Relaxed structures from a DFT study of an adlayer of CH3CH(CH3)O on Si/Ti-terminated Ti5Si3(0001)

They can include metastable forms and reference structures, such as a clean host or a free molecule. Learned potentials proposed many of the starting structures, and made any amorphous part.

A slab (C15H35O5Si36Ti54, net moment 1.2 μB), relaxed in rev-vdW-DF2 with the first 48 atoms held:
145
Lattice="12.894 0 0 -6.447 11.1665 0 0 0 27.5" pbc="T T F"
Si 6.447 0.807 6
Si 2.525 1.458 6
Si 10.369 1.458 6
Ti 0 1.858 6
Ti 4.838 2.793 6
Ti 8.056 2.793 6
Si 0 4.529 6
Si 3.922 5.18 6
Si 8.972 5.18 6
Ti 6.447 5.58 6
Ti -1.609 6.515 6
Ti 1.609 6.515 6
Si 6.447 8.251 6
Si -2.525 8.902 6
Si 2.525 8.902 6
Ti 0 9.303 6
Ti -4.838 10.237 6
Ti 4.838 10.237 6
Ti 4.298 0 7.276
Ti 8.596 0 7.276
Ti -2.149 3.722 7.276
Ti 2.149 3.722 7.276
Ti -4.298 7.444 7.276
Ti 4.298 7.444 7.276
Ti 1.609 0.929 8.552
Ti 11.285 0.929 8.552
Ti 6.447 1.864 8.552
Si 3.922 2.264 8.552
Si 8.972 2.264 8.552
Si 0 2.915 8.552
Ti 4.838 4.651 8.552
Ti 8.056 4.651 8.552
Ti 0 5.586 8.552
Si -2.525 5.987 8.552
Si 2.525 5.987 8.552
Si 6.447 6.637 8.552
Ti -1.609 8.373 8.552
Ti 1.609 8.373 8.552
Ti 6.447 9.308 8.552
Si -3.922 9.709 8.552
Si 3.922 9.709 8.552
Si 0 10.36 8.552
Ti 4.298 0 9.829
Ti 8.596 0 9.829
Ti -2.149 3.722 9.829
Ti 2.149 3.722 9.829
Ti -4.298 7.444 9.829
Ti 4.298 7.444 9.829
Ti 0.004 1.816 11.047
Ti 8.026 2.799 11.047
Ti -4.88 10.247 11.036
Si 6.45 0.763 11.138
Si 2.549 1.474 11.101
Ti 4.86 2.807 11.072
Si 3.876 5.197 11.129
Si 8.991 5.184 11.105
Ti 6.433 5.532 11.062
Ti -1.595 6.534 11.086
Ti 1.574 6.537 11.087
Si 6.442 8.194 11.133
Si -2.575 8.929 11.14
Si 2.552 8.924 11.117
Ti -0.008 9.269 11.05
Ti 4.869 10.24 11.083
Si 10.346 1.472 11.187
Si -0.007 4.489 11.194
Ti 4.287 0.031 12.486
Ti 2.139 3.707 12.508
Ti 10.719 3.735 12.502
Ti 4.264 7.442 12.509
Ti 8.599 7.393 12.495
Ti 2.165 11.165 12.501
Si -3.824 9.632 13.445
Ti 1.538 0.86 13.476
Ti 6.433 1.995 13.486
Si 8.978 2.262 13.517
Si -0.029 2.89 13.489
Ti 4.877 4.624 13.524
Ti 7.981 4.622 13.506
Si 6.425 6.715 13.534
Ti -1.517 8.326 13.486
Ti 1.521 8.342 13.514
Ti 6.454 9.381 13.499
Si -0.001 10.481 13.497
Si 3.849 2.236 13.587
Si -2.559 5.956 13.608
Si 2.549 5.95 13.586
Si 3.879 9.675 13.581
Ti 11.306 0.87 13.979
Ti -0.003 5.583 13.996
O 6.428 3.759 14.651
O -0.014 7.608 14.723
O -6.257 11.059 14.719
O 10.754 1.009 15.716
O 0.049 5.02 15.72
H 8.531 4.785 15.95
H -2.286 8.187 16.005
H 7.616 8.835 16.029
H -1.337 9.724 16.004
H 1.899 1.372 16.122
C 6.623 3.714 16.096
H 1.249 9.574 16.149
H -3.788 10.913 16.05
H 8.775 0.796 16.174
H 2.278 3.702 16.154
C -0.135 7.901 16.158
H 5.831 9.017 16.208
C -5.972 10.895 16.15
H 7.101 2.738 16.311
H 7.112 5.817 16.333
H 2.016 7.963 16.395
C -1.4 8.706 16.422
C 1.832 0.33 16.484
H 4.615 2.988 16.482
H -0.134 3.132 16.471
C 7.572 4.833 16.506
C 6.813 9.421 16.511
H 4.789 4.767 16.567
H -0.227 6.917 16.633
C 1.133 8.586 16.627
H 12.58 0.301 16.657
C 9.751 0.901 16.699
C 5.279 3.805 16.797
C 0.255 4.125 16.788
H 9.688 3.051 16.88
H 3.626 9.934 16.924
C 1.75 4.021 17.065
H 2.145 5.006 17.363
C 9.74 2.174 17.537
H -1.568 8.789 17.507
H 1.964 0.364 17.578
H 7.831 4.741 17.572
H 6.903 9.285 17.601
C 3.544 10.828 17.557
H 1.106 8.736 17.717
H -1.579 4.769 17.759
H 1.953 3.301 17.875
H 5.415 3.748 17.889
C -0.523 4.599 18.014
H 10.665 2.242 18.13
H 4.473 10.938 18.139
H 8.882 2.185 18.229
H 2.713 10.684 18.265
H -0.098 5.54 18.4
H -0.473 3.849 18.817

A slab (C15H35O5Si36Ti54, net moment 1.2 μB), relaxed in rev-vdW-DF2 with the first 48 atoms held:
145
Lattice="12.894 0 0 -6.447 11.1665 0 0 0 27.5" pbc="T T F"
Si 6.447 0.807 6
Si 2.525 1.458 6
Si 10.369 1.458 6
Ti 0 1.858 6
Ti 4.838 2.793 6
Ti 8.056 2.793 6
Si 0 4.529 6
Si 3.922 5.18 6
Si 8.972 5.18 6
Ti 6.447 5.58 6
Ti -1.609 6.515 6
Ti 1.609 6.515 6
Si 6.447 8.251 6
Si -2.525 8.902 6
Si 2.525 8.902 6
Ti 0 9.303 6
Ti -4.838 10.237 6
Ti 4.838 10.237 6
Ti 4.298 0 7.276
Ti 8.596 0 7.276
Ti -2.149 3.722 7.276
Ti 2.149 3.722 7.276
Ti -4.298 7.444 7.276
Ti 4.298 7.444 7.276
Ti 1.609 0.929 8.552
Ti 11.285 0.929 8.552
Ti 6.447 1.864 8.552
Si 3.922 2.264 8.552
Si 8.972 2.264 8.552
Si 0 2.915 8.552
Ti 4.838 4.651 8.552
Ti 8.056 4.651 8.552
Ti 0 5.586 8.552
Si -2.525 5.987 8.552
Si 2.525 5.987 8.552
Si 6.447 6.637 8.552
Ti -1.609 8.373 8.552
Ti 1.609 8.373 8.552
Ti 6.447 9.308 8.552
Si -3.922 9.709 8.552
Si 3.922 9.709 8.552
Si 0 10.36 8.552
Ti 4.298 0 9.829
Ti 8.596 0 9.829
Ti -2.149 3.722 9.829
Ti 2.149 3.722 9.829
Ti -4.298 7.444 9.829
Ti 4.298 7.444 9.829
Ti 0.004 1.818 11.046
Ti 8.023 2.798 11.042
Ti -0.009 9.266 11.048
Ti -4.879 10.248 11.037
Si 6.449 0.761 11.142
Si 2.55 1.475 11.103
Ti 4.861 2.809 11.07
Si 3.875 5.199 11.126
Si 8.987 5.182 11.096
Ti 6.432 5.534 11.062
Ti -1.599 6.531 11.095
Ti 1.571 6.537 11.083
Si 6.446 8.195 11.135
Si -2.576 8.927 11.141
Si 2.551 8.921 11.113
Ti 4.868 10.24 11.085
Si 10.344 1.474 11.195
Si -0.009 4.488 11.194
Ti 4.283 0.027 12.485
Ti 2.137 3.712 12.503
Ti 10.715 3.745 12.505
Ti 4.269 7.445 12.508
Ti 8.607 7.382 12.501
Ti 2.165 11.155 12.497
Si -3.826 9.626 13.448
Ti 1.536 0.859 13.474
Ti 6.429 1.978 13.496
Si 8.975 2.254 13.502
Si -0.027 2.896 13.485
Ti 4.87 4.621 13.516
Ti 7.965 4.609 13.493
Si 6.43 6.713 13.537
Ti -1.517 8.322 13.49
Ti 1.524 8.341 13.512
Ti 6.453 9.379 13.502
Si -0.004 10.475 13.489
Si 3.841 2.237 13.575
Si -2.562 5.949 13.644
Si 2.55 5.955 13.577
Si 3.88 9.676 13.586
Ti 11.312 0.878 13.965
Ti 0.007 5.585 14.01
O 6.415 3.755 14.642
O -0.008 7.613 14.729
O -6.259 11.062 14.718
O 10.778 1.059 15.702
O 0.114 5.025 15.734
H 7.524 8.81 16.032
H -1.317 9.732 16.008
H 8.794 0.961 16.146
H 1.933 1.324 16.133
H 6.704 1.522 16.053
H 2.366 3.678 16.071
C 6.517 3.697 16.097
H -2.258 8.192 16.051
H 1.274 9.599 16.117
H -3.807 10.841 16.076
C -0.103 7.918 16.163
H 5.746 9.056 16.214
C -5.991 10.893 16.153
H 7.583 3.87 16.34
H 5.046 2.125 16.389
H 4.599 4.646 16.44
H 5.98 5.786 16.367
H 2.053 7.995 16.363
C -1.367 8.72 16.442
C 1.828 0.286 16.499
H -0.036 3.144 16.509
C 6.743 9.425 16.515
C 6.116 2.306 16.57
H -0.182 6.938 16.649
C 1.17 8.614 16.604
H 12.574 0.324 16.651
C 9.763 1.074 16.677
H 9.765 3.238 16.678
C 5.66 4.792 16.712
C 0.376 4.137 16.796
C 1.883 4.022 16.999
H 3.56 10.122 17.069
H 2.297 5.011 17.257
C 9.793 2.413 17.405
H -1.512 8.819 17.53
H 1.948 0.32 17.594
H 6.32 2.195 17.647
H 6.832 9.286 17.604
C 3.494 11.064 17.633
H 1.162 8.773 17.694
H 2.118 3.32 17.815
H 5.729 4.758 17.81
H -1.39 4.821 17.863
H 10.722 2.499 17.988
H 8.941 2.506 18.098
C -0.326 4.628 18.061
H 10.862 0.018 18.227
H 2.643 10.999 18.329
H 0.141 5.559 18.422
H -0.248 3.878 18.863

A slab (C15H35O5Si36Ti54, net moment 1.2 μB), relaxed in rev-vdW-DF2 with the first 48 atoms held:
145
Lattice="12.894 0 0 -6.447 11.1665 0 0 0 27.5" pbc="T T F"
Si 6.447 0.807 6
Si 2.525 1.458 6
Si 10.369 1.458 6
Ti 0 1.858 6
Ti 4.838 2.793 6
Ti 8.056 2.793 6
Si 0 4.529 6
Si 3.922 5.18 6
Si 8.972 5.18 6
Ti 6.447 5.58 6
Ti -1.609 6.515 6
Ti 1.609 6.515 6
Si 6.447 8.251 6
Si -2.525 8.902 6
Si 2.525 8.902 6
Ti 0 9.303 6
Ti -4.838 10.237 6
Ti 4.838 10.237 6
Ti 4.298 0 7.276
Ti 8.596 0 7.276
Ti -2.149 3.722 7.276
Ti 2.149 3.722 7.276
Ti -4.298 7.444 7.276
Ti 4.298 7.444 7.276
Ti 1.609 0.929 8.552
Ti 11.285 0.929 8.552
Ti 6.447 1.864 8.552
Si 3.922 2.264 8.552
Si 8.972 2.264 8.552
Si 0 2.915 8.552
Ti 4.838 4.651 8.552
Ti 8.056 4.651 8.552
Ti 0 5.586 8.552
Si -2.525 5.987 8.552
Si 2.525 5.987 8.552
Si 6.447 6.637 8.552
Ti -1.609 8.373 8.552
Ti 1.609 8.373 8.552
Ti 6.447 9.308 8.552
Si -3.922 9.709 8.552
Si 3.922 9.709 8.552
Si 0 10.36 8.552
Ti 4.298 0 9.829
Ti 8.596 0 9.829
Ti -2.149 3.722 9.829
Ti 2.149 3.722 9.829
Ti -4.298 7.444 9.829
Ti 4.298 7.444 9.829
Ti 8.023 2.816 11.047
Ti 6.436 5.54 11.037
Ti -0.012 9.271 11.042
Ti -4.874 10.248 11.048
Si 2.555 1.471 11.112
Ti 0 1.814 11.084
Ti 4.855 2.818 11.086
Si -0.007 4.48 11.126
Si 3.873 5.207 11.135
Si 9 5.193 11.104
Ti -1.584 6.528 11.07
Ti 1.561 6.526 11.062
Si 6.443 8.195 11.141
Si -2.563 8.927 11.143
Si 2.534 8.914 11.096
Ti 4.857 10.239 11.095
Si 6.449 0.777 11.195
Si 10.329 1.47 11.195
Ti 4.296 0.02 12.497
Ti 2.134 3.696 12.508
Ti 10.732 3.716 12.504
Ti -4.282 7.418 12.485
Ti 4.25 7.486 12.5
Ti 2.154 11.128 12.505
Si 6.424 6.761 13.448
Ti 1.54 0.871 13.512
Si 8.942 2.25 13.484
Ti 4.904 4.62 13.502
Ti 7.959 4.622 13.473
Ti -0.01 5.628 13.516
Si 2.583 5.934 13.535
Ti -1.518 8.3 13.497
Ti 1.527 8.314 13.494
Ti 6.449 9.413 13.49
Si -3.823 9.647 13.489
Si -0.007 10.367 13.502
Si 3.874 2.245 13.587
Si -0.013 2.952 13.579
Si -2.588 5.929 13.574
Si 3.873 9.694 13.645
Ti 11.288 0.933 14.01
Ti 6.416 1.911 13.97
O 0.013 7.399 14.643
O 6.453 3.935 14.718
O -6.3 11.075 14.729
O 10.852 1.297 15.734
O 6.298 1.361 15.708
H 4.965 5.849 16.033
H 6 8.828 16.05
H -5.09 8.899 16.019
H 2.503 0.057 16.122
H -2.087 3.914 16.098
H 8.571 4.72 16.127
H 7.508 6.166 16.07
C 0.016 7.489 16.1
H -1.746 8.777 16.079
H -1.26 10.878 16.149
H 4.276 4.192 16.212
C 6.446 4.256 16.152
C -6.083 10.844 16.163
H 1.522 5.939 16.345
H 1.484 1.522 16.362
H -0.171 5.351 16.395
H -2.091 7.04 16.381
H 0.717 8.304 16.36
C 6.893 9.35 16.446
H 9.142 2.096 16.507
C 5.099 4.863 16.515
C 7.624 5.156 16.494
H 12.363 0.088 16.646
C 1.592 0.45 16.606
C -1.382 7.858 16.58
C 5.785 0.482 16.681
H 6.569 3.285 16.652
C 0.503 6.174 16.688
H 1.192 10.533 16.683
C 10.205 1.955 16.799
C 10.857 3.315 17.021
H 4.093 1.78 17.077
H -0.975 3.179 17.287
C 0.498 10.983 17.41
H 6.901 9.178 17.535
C 4.87 1.242 17.638
H 5.024 5.008 17.604
H 7.717 5.244 17.589
H 1.725 0.367 17.696
H -1.373 8.067 17.661
H 9.907 0.07 17.84
H 10.358 3.862 17.837
H 0.504 6.225 17.788
H 7.498 0.567 17.994
C 10.272 1.085 18.054
H 0.138 10.204 18.101
H 5.448 1.971 18.229
H 4.38 0.546 18.337
H 11.309 1.018 18.42
H 9.656 1.518 18.857

A slab (C15H35O5Si36Ti54, net moment 1.2 μB), relaxed in rev-vdW-DF2 with the first 48 atoms held:
145
Lattice="12.894 0 0 -6.447 11.1665 0 0 0 27.5" pbc="T T F"
Si 6.447 0.807 6
Si 2.525 1.458 6
Si 10.369 1.458 6
Ti 0 1.858 6
Ti 4.838 2.793 6
Ti 8.056 2.793 6
Si 0 4.529 6
Si 3.922 5.18 6
Si 8.972 5.18 6
Ti 6.447 5.58 6
Ti -1.609 6.515 6
Ti 1.609 6.515 6
Si 6.447 8.251 6
Si -2.525 8.902 6
Si 2.525 8.902 6
Ti 0 9.303 6
Ti -4.838 10.237 6
Ti 4.838 10.237 6
Ti 4.298 0 7.276
Ti 8.596 0 7.276
Ti -2.149 3.722 7.276
Ti 2.149 3.722 7.276
Ti -4.298 7.444 7.276
Ti 4.298 7.444 7.276
Ti 1.609 0.929 8.552
Ti 11.285 0.929 8.552
Ti 6.447 1.864 8.552
Si 3.922 2.264 8.552
Si 8.972 2.264 8.552
Si 0 2.915 8.552
Ti 4.838 4.651 8.552
Ti 8.056 4.651 8.552
Ti 0 5.586 8.552
Si -2.525 5.987 8.552
Si 2.525 5.987 8.552
Si 6.447 6.637 8.552
Ti -1.609 8.373 8.552
Ti 1.609 8.373 8.552
Ti 6.447 9.308 8.552
Si -3.922 9.709 8.552
Si 3.922 9.709 8.552
Si 0 10.36 8.552
Ti 4.298 0 9.829
Ti 8.596 0 9.829
Ti -2.149 3.722 9.829
Ti 2.149 3.722 9.829
Ti -4.298 7.444 9.829
Ti 4.298 7.444 9.829
Ti 0.004 1.816 11.047
Ti 8.026 2.8 11.048
Ti -0.009 9.27 11.05
Ti -4.881 10.247 11.036
Si 6.45 0.764 11.139
Si 2.548 1.474 11.101
Ti 4.859 2.807 11.073
Si 3.876 5.197 11.129
Si 8.992 5.185 11.105
Ti 6.433 5.532 11.062
Ti -1.595 6.535 11.085
Ti 1.574 6.537 11.087
Si 6.441 8.194 11.132
Si -2.575 8.93 11.14
Si 2.551 8.924 11.117
Ti 4.869 10.24 11.083
Si 10.346 1.472 11.186
Si -0.007 4.489 11.194
Ti 4.286 0.032 12.486
Ti 8.613 -0.001 12.501
Ti 2.138 3.707 12.509
Ti 10.72 3.733 12.501
Ti 4.263 7.442 12.509
Ti 8.598 7.394 12.494
Si -3.824 9.633 13.445
Ti 1.538 0.861 13.476
Ti 6.433 1.997 13.488
Si 8.977 2.263 13.52
Si -0.029 2.89 13.49
Ti 4.876 4.626 13.523
Ti 7.982 4.624 13.506
Si 6.424 6.717 13.533
Ti -1.518 8.327 13.486
Ti 1.52 8.343 13.513
Ti 6.453 9.383 13.498
Si -0.001 10.482 13.496
Si 3.849 2.237 13.589
Si -2.56 5.956 13.604
Si 2.547 5.951 13.587
Si 3.878 9.675 13.581
Ti 11.306 0.87 13.982
Ti -0.006 5.585 13.994
O 6.428 3.763 14.649
O -0.015 7.609 14.722
O -6.258 11.06 14.72
O 10.751 1.004 15.719
O 0.037 5.021 15.719
H 8.551 4.747 15.944
H -2.292 8.168 16.002
H 7.633 8.845 16.036
H -1.357 9.714 15.997
H -3.786 10.932 16.045
H 1.891 1.386 16.116
C 6.611 3.736 16.097
H 1.231 9.589 16.149
H 8.774 0.766 16.171
H 2.261 3.713 16.179
C -0.138 7.903 16.156
H 5.847 9.014 16.213
C -5.968 10.9 16.151
H 7.056 2.749 16.332
H 7.161 5.827 16.307
H 2.011 7.986 16.395
C -1.411 8.696 16.418
C 1.832 0.345 16.48
H -0.152 3.133 16.469
H 4.58 3.077 16.477
C 7.591 4.832 16.496
H 4.806 4.853 16.528
C 6.826 9.427 16.516
H -0.221 6.919 16.633
C 1.123 8.6 16.626
H 12.58 0.303 16.657
C 9.747 0.878 16.699
C 5.264 3.881 16.783
C 0.231 4.128 16.789
H 9.661 3.026 16.894
H 3.643 9.912 16.913
C 1.722 4.027 17.085
H 2.111 5.013 17.391
C 9.72 2.145 17.546
H -1.58 8.783 17.503
H 1.967 0.382 17.573
H 7.843 4.747 17.564
H 6.915 9.295 17.606
C 3.553 10.803 17.551
H -1.618 4.766 17.734
H 1.094 8.749 17.716
H 1.918 3.305 17.895
H 5.387 3.843 17.877
C -0.566 4.601 18.004
H 10.64 2.22 18.144
H 4.482 10.919 18.132
H 8.858 2.142 18.233
H 2.725 10.648 18.259
H -0.148 5.543 18.395
H -0.524 3.852 18.81

A slab (C18H42O6Si36Ti54, net moment 1.2 μB), relaxed in rev-vdW-DF2 with the first 48 atoms held:
156
Lattice="12.894 0 0 -6.447 11.1665 0 0 0 27.5" pbc="T T F"
Si 6.447 0.807 6
Si 2.525 1.458 6
Si 10.369 1.458 6
Ti 0 1.858 6
Ti 4.838 2.793 6
Ti 8.056 2.793 6
Si 0 4.529 6
Si 3.922 5.18 6
Si 8.972 5.18 6
Ti 6.447 5.58 6
Ti -1.609 6.515 6
Ti 1.609 6.515 6
Si 6.447 8.251 6
Si -2.525 8.902 6
Si 2.525 8.902 6
Ti 0 9.303 6
Ti -4.838 10.237 6
Ti 4.838 10.237 6
Ti 4.298 0 7.276
Ti 8.596 0 7.276
Ti -2.149 3.722 7.276
Ti 2.149 3.722 7.276
Ti -4.298 7.444 7.276
Ti 4.298 7.444 7.276
Ti 1.609 0.929 8.552
Ti 11.285 0.929 8.552
Ti 6.447 1.864 8.552
Si 3.922 2.264 8.552
Si 8.972 2.264 8.552
Si 0 2.915 8.552
Ti 4.838 4.651 8.552
Ti 8.056 4.651 8.552
Ti 0 5.586 8.552
Si -2.525 5.987 8.552
Si 2.525 5.987 8.552
Si 6.447 6.637 8.552
Ti -1.609 8.373 8.552
Ti 1.609 8.373 8.552
Ti 6.447 9.308 8.552
Si -3.922 9.709 8.552
Si 3.922 9.709 8.552
Si 0 10.36 8.552
Ti 4.298 0 9.829
Ti 8.596 0 9.829
Ti -2.149 3.722 9.829
Ti 2.149 3.722 9.829
Ti -4.298 7.444 9.829
Ti 4.298 7.444 9.829
Ti 0.002 1.796 11.05
Ti 6.437 5.527 11.028
Ti -0.006 9.28 11.035
Ti -4.877 10.231 11.044
Si 2.545 1.457 11.088
Si 10.345 1.452 11.148
Ti 4.857 2.81 11.099
Ti 8.025 2.808 11.068
Si 3.871 5.194 11.119
Si 9.006 5.187 11.103
Ti -1.579 6.528 11.063
Ti 1.566 6.525 11.078
Si 6.444 8.178 11.149
Si -2.561 8.931 11.123
Si 2.544 8.921 11.095
Ti 4.872 10.226 11.081
Si 6.45 0.765 11.198
Si -0.009 4.465 11.226
Ti 4.282 0.034 12.503
Ti 2.163 3.654 12.514
Ti 10.689 3.659 12.506
Ti -4.261 7.402 12.477
Ti 4.238 7.442 12.492
Ti 2.171 11.162 12.508
Si 6.432 6.761 13.408
Ti -1.502 8.282 13.445
Ti 1.55 0.844 13.491
Si -0.031 2.874 13.48
Ti 4.904 4.617 13.497
Ti 7.978 4.628 13.491
Si -2.543 5.914 13.541
Ti 1.532 8.302 13.463
Ti 6.453 9.395 13.49
Si -3.808 9.623 13.479
Si -0.001 10.415 13.453
Si 3.901 2.242 13.646
Si 8.899 2.252 13.569
Si 2.555 5.91 13.56
Si 3.874 9.665 13.592
Ti 11.285 0.857 14.004
Ti -0.002 5.545 14.026
Ti 6.405 1.936 14.177
O 0.014 7.575 14.677
O -6.272 11.06 14.728
O 6.442 4.023 14.758
O 10.731 0.97 15.741
O 0.018 4.961 15.746
H 7.938 6.175 15.839
O 6.307 1.48 15.934
H 8.756 4.574 15.938
H 7.524 8.724 15.933
H -0.004 9.216 15.882
H 5.429 6.325 16.036
C -0.04 8.123 16.037
H 5.728 8.919 16.023
H 2.2 3.532 16.144
C 6.586 4.481 16.148
H -2.216 8.211 16.131
H -3.868 10.754 16.128
H 8.747 0.737 16.177
C -6.047 10.782 16.152
H 1.843 1.216 16.28
H 4.443 4.857 16.296
C 7.922 5.19 16.331
H 2.112 8.008 16.299
H -0.243 3.042 16.392
C 6.699 9.289 16.404
C 5.4 5.349 16.544
C 1.749 0.158 16.576
H 12.495 0.166 16.668
C 9.718 0.779 16.709
H 6.597 3.564 16.744
H -1.509 6.668 16.691
C -1.37 7.756 16.681
H 3.556 9.797 16.723
C 0.178 4 16.768
C 1.19 7.7 16.822
H 3.886 1.503 16.925
H 1.216 6.614 16.952
H 9.577 2.9 17.113
C 1.662 3.81 17.064
H -1.238 10.499 17.174
C 5.99 1.334 17.302
H 8.125 5.338 17.404
H 0.531 10.578 17.425
C 3.493 10.626 17.444
H 4.612 3.028 17.46
H 2.103 4.741 17.455
H 6.722 9.077 17.485
C 4.626 1.942 17.605
H 5.411 5.52 17.633
H 1.844 0.115 17.673
C 9.721 1.962 17.668
H -1.403 8.136 17.714
C -0.43 11.031 17.696
H 1.807 3.022 17.82
H -1.657 4.585 17.781
H 1.183 8.189 17.808
H 6.769 1.865 17.889
C -0.595 4.426 18.015
H 4.424 10.657 18.033
H 2.662 10.426 18.138
H 10.685 2.017 18.197
H 8.921 1.864 18.418
H -0.181 5.357 18.43
H 4.33 1.729 18.645
H -0.526 3.645 18.788
H -0.579 10.922 18.782

A slab (C18H42O6Si36Ti54, net moment 1.2 μB), relaxed in rev-vdW-DF2 with the first 48 atoms held:
156
Lattice="12.894 0 0 -6.447 11.1665 0 0 0 27.5" pbc="T T F"
Si 6.447 0.807 6
Si 2.525 1.458 6
Si 10.369 1.458 6
Ti 0 1.858 6
Ti 4.838 2.793 6
Ti 8.056 2.793 6
Si 0 4.529 6
Si 3.922 5.18 6
Si 8.972 5.18 6
Ti 6.447 5.58 6
Ti -1.609 6.515 6
Ti 1.609 6.515 6
Si 6.447 8.251 6
Si -2.525 8.902 6
Si 2.525 8.902 6
Ti 0 9.303 6
Ti -4.838 10.237 6
Ti 4.838 10.237 6
Ti 4.298 0 7.276
Ti 8.596 0 7.276
Ti -2.149 3.722 7.276
Ti 2.149 3.722 7.276
Ti -4.298 7.444 7.276
Ti 4.298 7.444 7.276
Ti 1.609 0.929 8.552
Ti 11.285 0.929 8.552
Ti 6.447 1.864 8.552
Si 3.922 2.264 8.552
Si 8.972 2.264 8.552
Si 0 2.915 8.552
Ti 4.838 4.651 8.552
Ti 8.056 4.651 8.552
Ti 0 5.586 8.552
Si -2.525 5.987 8.552
Si 2.525 5.987 8.552
Si 6.447 6.637 8.552
Ti -1.609 8.373 8.552
Ti 1.609 8.373 8.552
Ti 6.447 9.308 8.552
Si -3.922 9.709 8.552
Si 3.922 9.709 8.552
Si 0 10.36 8.552
Ti 4.298 0 9.829
Ti 8.596 0 9.829
Ti -2.149 3.722 9.829
Ti 2.149 3.722 9.829
Ti -4.298 7.444 9.829
Ti 4.298 7.444 9.829
Ti -0.002 1.796 11.048
Ti 6.437 5.529 11.03
Ti -0.004 9.279 11.037
Si 2.543 1.455 11.094
Ti 4.855 2.809 11.095
Ti 8.02 2.811 11.054
Si 3.871 5.193 11.124
Si 9.004 5.189 11.091
Ti -1.577 6.527 11.069
Ti 1.568 6.524 11.075
Si -2.557 8.927 11.126
Si 2.546 8.92 11.096
Ti -4.874 10.229 11.05
Ti 4.869 10.229 11.079
Si 6.445 0.767 11.197
Si 10.338 1.457 11.164
Si -0.008 4.465 11.219
Si 6.444 8.179 11.153
Ti 4.277 0.025 12.503
Ti 2.156 3.654 12.508
Ti 10.692 3.682 12.501
Ti -4.258 7.4 12.482
Ti 4.241 7.438 12.493
Ti 2.156 11.152 12.502
Si 6.432 6.761 13.419
Ti 1.535 0.84 13.498
Si 8.901 2.249 13.53
Si -0.035 2.876 13.474
Ti 4.912 4.611 13.503
Ti 7.991 4.631 13.476
Ti -1.496 8.281 13.461
Ti 1.534 8.297 13.463
Ti 6.447 9.397 13.498
Si -3.818 9.623 13.499
Si -0.007 10.408 13.462
Si 3.893 2.242 13.633
Si -2.536 5.922 13.562
Si 2.559 5.904 13.555
Si 3.864 9.661 13.579
Ti 11.26 0.87 13.974
Ti 0.008 5.534 14.04
Ti 6.382 1.934 14.135
O 6.476 4.002 14.728
O 0.033 7.561 14.69
O -6.318 11.074 14.728
O 10.674 1.013 15.698
O 0.064 4.925 15.752
O 6.109 1.522 15.908
H 8.767 4.809 15.872
H 7.743 6.286 15.913
H 0.076 9.178 15.936
H 8.652 1.008 16.03
H 5.178 6.014 16.045
H 7.398 8.749 15.955
H 2.28 3.515 16.076
C 6.633 4.404 16.135
C 0.034 8.082 16.064
H 5.607 8.98 16.073
H 2.196 7.917 16.244
H -2.141 8.12 16.214
H -1.693 10.467 16.172
H -3.961 10.744 16.154
C -6.128 10.821 16.162
H 1.8 1.228 16.28
C 7.868 5.275 16.326
H -0.147 2.998 16.389
C 6.59 9.334 16.434
H 4.487 4.406 16.45
C 1.674 0.177 16.589
C 9.594 0.945 16.611
H 4.205 1.693 16.637
C 5.351 5.074 16.598
H 3.192 9.953 16.613
H 12.412 0.224 16.655
H 6.792 3.458 16.665
C -1.27 7.695 16.746
C 0.272 3.958 16.762
H -1.38 6.605 16.769
C 1.286 7.64 16.804
C 5.179 1.265 16.949
H 9.716 3.067 16.986
C 1.768 3.789 17.012
H 1.294 6.556 16.952
C -1.414 10.931 17.128
C 3.169 10.775 17.343
H 2.206 4.729 17.383
H 8.086 5.359 17.403
H 6.634 9.133 17.516
H -0.452 10.513 17.465
C 9.672 2.131 17.561
H 1.764 0.146 17.688
H 5.408 5.321 17.671
H 1.949 3.008 17.767
H -1.532 4.53 17.838
H -1.286 8.085 17.775
H 1.327 8.146 17.781
H -2.179 10.694 17.882
C -0.466 4.358 18.038
H 2.267 10.665 17.966
H 4.054 10.694 17.996
H 10.576 2.064 18.186
H 8.792 2.162 18.222
H 5.602 2.993 18.25
C 5.598 1.898 18.279
H -0.035 5.276 18.467
H 6.601 1.545 18.567
H -0.381 3.557 18.789
H 4.891 1.59 19.065
